Relaxed structures: R-3m Ba3V2O8(01-12) on Pmc21 AlInN2(100) [wurtzite (11-20)]

2 cells of Ba3V2O8(01-12) on 3 of AlInN2(100), with [2-1-10] along [010]; the film is strained by +2.8% and +0.2% in the plane and −1.0% along its normal. The learned potential PET-MAD placed the film on the substrate, for up to three pairs of terminations. DFT then relaxed up to 6 Å on each side of the interface, with the rest of the substrate held and the rest of the film rigid, and the same atoms of each slab alone.

The strained slab of R-3m Ba3V2O8(01-12) alone (24 Ba, 64 O and 16 V atoms), relaxed in r2SCAN+rVV10:
104
Lattice="0 5.7621 0 -16.1045 0 0 0 0 32" pbc="T T F"
O -8.973 0.338 7.106
O -0.919 5.43 7.107
Ba -1.637 2.839 7.665
Ba -9.688 2.949 7.666
O -6.292 0.612 7.837
O -14.344 5.164 7.838
V -7.834 0.204 8.348
V -15.884 5.577 8.347
O -15.976 1.406 9.095
O -7.926 4.381 9.11
O -3.248 1.423 9.166
O -11.406 1.524 9.193
O -3.357 4.263 9.198
O -11.3 4.363 9.17
Ba -5.667 2.736 9.411
Ba -13.718 3.044 9.412
O -8.214 1.446 9.515
O -0.16 4.342 9.524
V -11.571 0.046 10.06
V -3.519 5.743 10.062
O -5.061 0.092 10.799
O -13.115 5.713 10.794
Ba -9.827 2.899 11.182
Ba -1.775 2.881 11.182
O -10.382 0.054 11.302
O -2.327 5.743 11.302
O -15.01 2.858 11.74
O -6.959 2.898 11.74
Ba -15.589 0.018 11.843
Ba -7.538 0.004 11.841
O -12.248 2.924 12.196
O -4.195 2.933 12.196
V -13.775 2.906 12.934
V -5.723 2.906 12.934
O -9.238 1.48 13.598
O -1.185 1.48 13.598
O -9.274 4.25 13.582
O -1.221 4.25 13.582
Ba -11.605 0.002 13.76
Ba -3.553 0.002 13.76
O -13.923 1.532 13.947
O -5.871 1.532 13.947
O -13.98 4.3 13.926
O -5.928 4.3 13.926
V -9.431 2.875 14.592
V -1.379 2.875 14.592
O -10.962 2.925 15.341
O -2.91 2.925 15.341
Ba -15.676 0.02 15.607
Ba -7.623 0.02 15.607
O -8.207 2.835 15.79
O -0.154 2.835 15.79
O -12.829 0.053 16.2
O -4.777 0.053 16.2
Ba -13.411 2.881 16.387
Ba -5.359 2.881 16.387
O -10.07 5.755 16.659
O -2.018 5.755 16.659
V -11.606 0.025 17.401
V -3.553 0.025 17.401
O -15.156 1.369 18.049
O -7.104 1.369 18.049
O -15.12 4.361 18.066
O -7.068 4.361 18.066
Ba -9.435 2.883 18.227
Ba -1.383 2.883 18.227
O -11.81 1.419 18.393
O -3.758 1.419 18.393
O -11.753 4.413 18.414
O -3.701 4.413 18.414
V -15.314 5.756 19.059
V -7.261 5.756 19.059
O -8.794 5.755 19.789
O -0.741 5.755 19.789
Ba -13.5 2.906 20.135
Ba -5.447 2.906 20.135
O -14.082 5.747 20.257
O -6.029 5.747 20.257
O -10.642 2.949 20.691
O -2.589 2.949 20.691
Ba -11.212 0.016 20.8
Ba -3.16 0.016 20.8
O -15.958 2.816 21.189
O -7.906 2.816 21.189
V -9.447 2.902 21.928
V -1.395 2.902 21.928
O -12.83 1.484 22.462
O -4.777 1.484 22.462
Ba -15.35 0.162 22.595
Ba -7.298 0.162 22.595
O -9.705 1.447 22.798
O -1.653 1.447 22.798
O -9.624 4.363 22.819
O -1.572 4.363 22.819
O -13.1 4.309 22.931
O -5.048 4.309 22.931
V -13.207 2.706 23.653
V -5.155 2.706 23.653
O -14.754 2.29 24.141
O -6.701 2.29 24.141
Ba -11.329 5.754 24.314
Ba -3.277 5.754 24.314
O -12.075 2.527 24.899
O -4.023 2.527 24.899

The interface (36 Al, 24 Ba, 36 In, 72 N, 64 O and 16 V atoms), relaxed in r2SCAN+rVV10:
248
Lattice="0 5.7621 0 -16.1045 0 0 0 0 51.2" pbc="T T F"
N -14.281 2.096 6.738
N -8.913 2.096 6.738
N -3.545 2.096 6.738
N -11.597 3.668 6.736
N -6.228 3.668 6.736
N -0.86 3.668 6.736
Al -16.03 2.176 7.051
Al -10.662 2.176 7.051
Al -5.294 2.176 7.051
Al -13.345 3.588 7.052
Al -7.977 3.588 7.052
Al -2.609 3.588 7.052
In -13.446 0.976 8.322
In -8.078 0.976 8.322
In -2.71 0.976 8.322
In -10.763 4.79 8.323
In -5.394 4.79 8.323
In -0.026 4.79 8.323
N -11.272 1.093 8.444
N -5.904 1.093 8.444
N -0.536 1.093 8.444
N -13.955 4.671 8.445
N -8.587 4.671 8.445
N -3.219 4.671 8.445
N -14.203 2.084 10.033
N -8.835 2.084 10.033
N -3.467 2.084 10.033
N -11.517 3.679 10.032
N -6.149 3.679 10.032
N -0.781 3.679 10.032
Al -16.089 1.969 10.08
Al -10.721 1.969 10.08
Al -5.353 1.969 10.08
Al -13.404 3.794 10.08
Al -8.036 3.794 10.08
Al -2.668 3.794 10.08
In -13.416 1.014 11.693
In -8.048 1.014 11.693
In -2.68 1.014 11.693
N -11.235 1.093 11.693
N -5.867 1.093 11.693
N -0.499 1.093 11.693
In -16.101 4.748 11.693
N -13.919 4.669 11.693
In -10.732 4.748 11.693
N -8.551 4.669 11.693
In -5.364 4.748 11.693
N -3.183 4.669 11.693
Al -16.093 1.957 13.337
Al -10.725 1.957 13.337
Al -5.357 1.957 13.337
N -14.217 2.109 13.337
N -8.849 2.109 13.337
N -3.481 2.109 13.337
N -11.533 3.653 13.337
N -6.164 3.653 13.337
N -0.796 3.653 13.337
Al -13.409 3.805 13.337
Al -8.041 3.805 13.337
Al -2.673 3.805 13.337
In -13.416 1.014 14.981
In -8.048 1.014 14.981
In -2.68 1.014 14.981
N -11.235 1.093 14.981
N -5.867 1.093 14.981
N -0.499 1.093 14.981
In -16.101 4.748 14.981
N -13.919 4.669 14.981
In -10.732 4.748 14.981
N -8.551 4.669 14.981
In -5.364 4.748 14.981
N -3.183 4.669 14.981
Al -16.093 1.957 16.625
Al -10.725 1.957 16.625
Al -5.357 1.957 16.625
N -14.217 2.109 16.625
N -8.849 2.109 16.625
N -3.481 2.109 16.625
N -11.533 3.653 16.625
N -6.164 3.653 16.625
N -0.796 3.653 16.625
Al -13.409 3.805 16.625
Al -8.041 3.805 16.625
Al -2.673 3.805 16.625
In -13.416 1.014 18.269
In -8.048 1.014 18.269
In -2.68 1.014 18.269
N -11.235 1.093 18.269
N -5.867 1.093 18.269
N -0.499 1.093 18.269
In -16.101 4.748 18.269
N -13.919 4.669 18.269
In -10.732 4.748 18.269
N -8.551 4.669 18.269
In -5.364 4.748 18.269
N -3.183 4.669 18.269
Al -16.093 1.957 19.913
Al -10.725 1.957 19.913
Al -5.357 1.957 19.913
N -14.217 2.109 19.913
N -8.849 2.109 19.913
N -3.481 2.109 19.913
N -11.533 3.653 19.913
N -6.164 3.653 19.913
N -0.796 3.653 19.913
Al -13.409 3.805 19.913
Al -8.041 3.805 19.913
Al -2.673 3.805 19.913
In -8.056 1.002 21.543
In -2.685 0.967 21.532
N -5.884 1.077 21.511
N -13.936 4.685 21.511
In -10.737 4.795 21.532
In -0.003 4.76 21.543
In -13.451 1.035 21.614
N -11.258 1.137 21.552
N -0.502 1.114 21.556
N -8.554 4.648 21.557
N -3.206 4.625 21.552
In -5.399 4.727 21.614
Al -5.374 1.91 23.179
Al -10.758 2.045 23.193
N -3.491 2.009 23.203
Al -0.034 2.003 23.237
Al -2.706 3.717 23.192
N -11.543 3.752 23.203
Al -8.086 3.758 23.237
Al -13.426 3.852 23.179
N -8.86 2.05 23.26
N -14.25 2.15 23.288
N -6.198 3.612 23.289
N -0.807 3.712 23.26
In -7.887 0.729 24.652
In -2.766 0.702 24.73
N -5.858 0.949 24.679
N -13.911 4.813 24.679
In -15.939 5.033 24.652
In -10.819 5.059 24.73
N -0.682 1.17 24.802
N -11.287 1.327 24.808
N -3.235 4.434 24.808
N -8.735 4.593 24.802
In -13.381 1.093 24.954
In -5.328 4.668 24.954
O -3.179 0.815 26.872
Ba -9.879 2.669 26.852
Ba -1.827 3.094 26.853
O -11.235 4.942 26.872
O -13.619 0.837 27.137
O -5.564 4.921 27.136
V -12.261 0.094 27.921
V -4.207 5.665 27.92
O -11.536 1.43 28.718
O -8.456 1.384 28.702
O -3.484 4.331 28.724
O -0.4 4.381 28.705
O -0.701 1.505 28.773
O -8.753 4.258 28.776
Ba -14.409 2.736 28.968
Ba -6.358 3.024 28.969
O -4.662 0.998 29.12
O -12.714 4.763 29.125
V -8.477 5.706 29.65
V -0.425 0.06 29.651
O -15.062 0.266 30.49
O -7.005 5.514 30.485
Ba -10.232 2.85 30.651
Ba -2.179 2.908 30.651
O -9.734 0.049 30.819
O -1.685 5.72 30.818
O -13.095 2.824 31.281
O -5.041 2.911 31.28
Ba -12.559 0.003 31.512
Ba -4.502 5.757 31.509
O -7.813 2.848 31.739
O -15.864 2.978 31.739
V -14.336 2.892 32.472
V -6.284 2.892 32.472
O -10.822 1.466 33.137
O -2.769 1.466 33.137
O -10.786 4.236 33.12
O -2.733 4.236 33.12
Ba -8.454 5.75 33.298
Ba -0.402 5.75 33.298
O -14.189 1.518 33.486
O -6.136 1.518 33.486
O -14.132 4.286 33.464
O -6.079 4.286 33.464
V -10.628 2.861 34.13
V -2.576 2.861 34.13
O -9.097 2.91 34.879
O -1.045 2.91 34.879
Ba -12.436 0.006 35.145
Ba -4.383 0.006 35.145
O -11.853 2.821 35.328
O -3.8 2.821 35.328
O -15.283 0.039 35.738
O -7.231 0.039 35.738
Ba -14.701 2.867 35.925
Ba -6.648 2.867 35.925
O -9.989 5.741 36.197
O -1.937 5.741 36.197
V -8.454 0.011 36.939
V -0.401 0.011 36.939
O -12.956 1.355 37.587
O -4.903 1.355 37.587
O -12.991 4.347 37.604
O -4.939 4.347 37.604
Ba -10.624 2.869 37.766
Ba -2.571 2.869 37.766
O -8.249 1.405 37.931
O -0.197 1.405 37.931
O -8.306 4.399 37.953
O -0.254 4.399 37.953
V -12.798 5.742 38.597
V -4.746 5.742 38.597
O -11.266 5.741 39.327
O -3.213 5.741 39.327
Ba -14.612 2.892 39.673
Ba -6.559 2.892 39.673
O -14.03 5.732 39.795
O -5.978 5.732 39.795
O -9.418 2.935 40.23
O -1.365 2.935 40.23
Ba -8.847 0.002 40.339
Ba -0.795 0.002 40.339
O -12.154 2.802 40.727
O -4.101 2.802 40.727
V -10.612 2.888 41.467
V -2.56 2.888 41.467
O -15.282 1.47 42.001
O -7.23 1.47 42.001
Ba -12.761 0.148 42.133
Ba -4.709 0.148 42.133
O -10.354 1.432 42.336
O -2.302 1.432 42.336
O -10.435 4.349 42.358
O -2.383 4.349 42.358
O -15.011 4.295 42.469
O -6.959 4.295 42.469
V -14.904 2.692 43.191
V -6.852 2.692 43.191
O -13.358 2.276 43.679
O -5.306 2.276 43.679
Ba -8.73 5.74 43.852
Ba -0.678 5.74 43.852
O -16.037 2.513 44.437
O -7.984 2.513 44.437
